Relaxed crystal structures

Cs2NbOF5 (I4mm), relaxed in r2SCAN:
{"group": "I4mm", "cell": {"a": 6.324, "c": 9.738}, "sites": [["Cs", "4b", 0, 0.5, 0.25], ["Nb", "2a", 0, 0, 0.0063], ["O", "2a", 0, 0, 0.1867], ["F", "2a", 0, 0, 0.7919], ["F", "8c", 0.2173, 0.2173, 0.9851]]}

Cs2O2 (Cmce), relaxed in r2SCAN:
{"group": "Cmce", "cell": {"a": 7.555, "b": 7.704, "c": 7.216}, "sites": [["Cs", "8e", 0.25, 0.3387, 0.25], ["O", "8f", 0, 0.0774, 0.0623]]}

Cs2NbO3F (Cm), relaxed in r2SCAN:
{"group": "Cm", "cell": {"a": 5.8, "b": 5.784, "c": 8.333, "beta": 109.97}, "sites": [["Cs", "2a", 0.662, 0, 0.324], ["Cs", "2a", 0.3468, 0, 0.7017], ["Nb", "2a", 0.028, 0, 0.0208], ["O", "2a", 0.1174, 0, 0.2516], ["O", "4b", 0.231, 0.2471, -0.0041], ["F", "2a", 0.8584, 0, 0.739]]}
